Relaxed surfaces of CoRuSiP (Pmn21)

Miller indices refer to the conventional cell with roughly a = 3.0 Å, b = 5.4 Å, c = 6.1 Å. A slab's termination, or an adsorbate's site, needn't be the most stable one. Unless it was free, the lattice is the bulk crystal's, which may come from another functional.

A (101) slab (8 Co, 8 P, 8 Ru and 8 Si atoms), relaxed in r2SCAN with the first 16 atoms held:
32
Lattice="5.3774 0 0 0 6.7813 0 0 0 24.291" pbc="T T F"
P 3.118 0.231 9.93
P 2.26 3.621 9.93
Co 1.376 1.731 10.683
Co 4.001 5.121 10.683
Ru 3.976 2.234 10.936
Ru 1.402 5.625 10.936
Si 5.077 0.248 11.641
Si 0.3 3.638 11.641
P 2.26 2.255 12.65
P 3.118 5.646 12.65
Co 1.376 0.365 13.403
Co 4.001 3.755 13.403
Ru 3.976 0.868 13.656
Ru 1.402 4.259 13.656
Si 0.3 2.272 14.361
Si 5.077 5.663 14.361
P 3.095 1.607 7.29
P 2.283 4.998 7.29
Co 1.35 3.055 8.096
Co 4.027 6.446 8.096
Ru 1.484 0.209 8.29
Ru 3.893 3.6 8.29
Si 5.063 1.603 8.805
Si 0.314 4.993 8.805
P 2.329 0.869 15.487
P 3.048 4.26 15.487
Co 4.048 2.331 16.016
Co 1.33 5.721 16.016
Ru 1.371 2.903 16.303
Ru 4.007 6.294 16.303
Si 0.375 0.872 16.905
Si 5.002 4.263 16.905

A (011) slab (6 Co, 6 P, 6 Ru and 6 Si atoms), relaxed in r2SCAN with the first 10 atoms held:
24
Lattice="3.0436 0 0 0 8.1018 0 0 0 25.5407" pbc="T T F"
Si 1.522 7.11 10.286
P 0 0.894 11.232
Si 0 4.445 11.849
Ru 1.522 2.623 11.993
Ru 0 6.75 12.079
Co 0 0.795 13.649
Co 1.522 4.888 13.697
P 1.522 7.3 13.885
Si 1.522 2.577 14.309
P 0 4.464 15.254
P 0 5.331 7.439
Si 0 0.854 7.844
Ru 1.522 7.05 7.985
Ru 0 3.15 8.181
Co 1.522 1.289 9.684
Co 0 5.376 9.677
P 1.522 3.65 9.802
Si 0 8.022 15.914
Ru 1.522 6.18 15.995
Ru 0 2.241 16.114
Co 1.522 0.416 17.575
Co 0 4.442 17.661
P 1.522 2.726 17.912
Si 1.522 6.285 18.329

A (100) slab (8 Co, 8 P, 8 Ru and 8 Si atoms), relaxed in r2SCAN:
32
Lattice="5.3774 0 0 0 6.0599 0 0 0 25.0726" pbc="T T F"
P 2.352 5.726 7.228
Si 4.997 3.186 7.329
Ru 1.428 1.755 7.383
Co 4.003 1.153 7.549
Si 0.348 0.264 8.707
P 3.041 2.632 8.703
Co 1.363 4.242 8.688
Ru 3.973 4.798 8.763
Co 4.03 1.198 10.239
P 2.268 5.587 10.247
Ru 1.417 1.776 10.289
Si 5.086 3.334 10.268
Si 0.297 0.299 11.763
P 3.121 2.547 11.764
Co 1.372 4.231 11.776
Ru 3.969 4.788 11.789
Co 4.006 1.201 13.297
Ru 1.408 1.758 13.284
Si 5.081 3.329 13.309
P 2.257 5.577 13.308
Si 0.292 0.304 14.804
P 3.109 2.557 14.826
Co 1.347 4.227 14.833
Ru 3.96 4.806 14.783
Ru 1.405 1.768 16.31
Co 4.014 1.212 16.385
Si 5.03 3.294 16.365
P 2.336 5.662 16.37
Co 1.375 4.183 17.524
Si 0.381 0.156 17.743
Ru 3.95 4.785 17.69
P 3.025 2.696 17.845

A (120) slab (12 Co, 12 P, 12 Ru and 12 Si atoms), relaxed in r2SCAN:
48
Lattice="6.0599 0 0 0 8.1223 0 0 0 26.146" pbc="T T F"
Si 3.534 2.487 7.391
P 5.62 6.65 7.354
Ru 4.815 4.492 7.605
Co 4.217 0.287 7.731
Co 1.077 5.651 8.643
Ru 1.847 1.457 8.674
Si 0.343 3.292 8.678
P 2.528 7.279 8.736
P 5.665 0.812 9.22
Si 3.26 4.788 9.238
Co 4.256 2.525 9.6
Ru 4.772 6.645 9.553
Co 1.158 7.752 10.526
Ru 1.755 3.684 10.614
P 2.547 1.402 10.845
Si 0.263 5.514 10.809
P 5.589 3.078 11.246
Si 3.281 7.058 11.308
Ru 4.776 0.789 11.514
Co 4.204 4.8 11.586
Co 1.185 1.915 12.536
Ru 1.748 5.927 12.624
Si 0.287 7.793 12.796
P 2.536 3.653 12.877
P 5.566 5.333 13.269
Si 3.317 1.193 13.35
Ru 4.778 3.058 13.522
Co 4.215 7.07 13.61
Ru 1.746 0.075 14.632
Co 1.174 4.186 14.56
Si 0.251 1.928 14.838
P 2.559 5.907 14.9
Si 3.293 3.472 15.337
P 5.577 7.584 15.301
Ru 4.785 5.302 15.532
Co 4.188 1.233 15.62
Co 1.226 6.461 16.546
Ru 1.742 2.34 16.593
P 2.635 0.052 16.926
Si 0.23 4.197 16.908
P 5.558 1.706 17.411
Co 4.107 3.334 17.503
Si 3.372 5.693 17.468
Ru 4.877 7.529 17.472
Co 1.187 0.576 18.415
Ru 1.785 4.494 18.541
P 2.59 2.335 18.792
Si 0.504 6.499 18.755
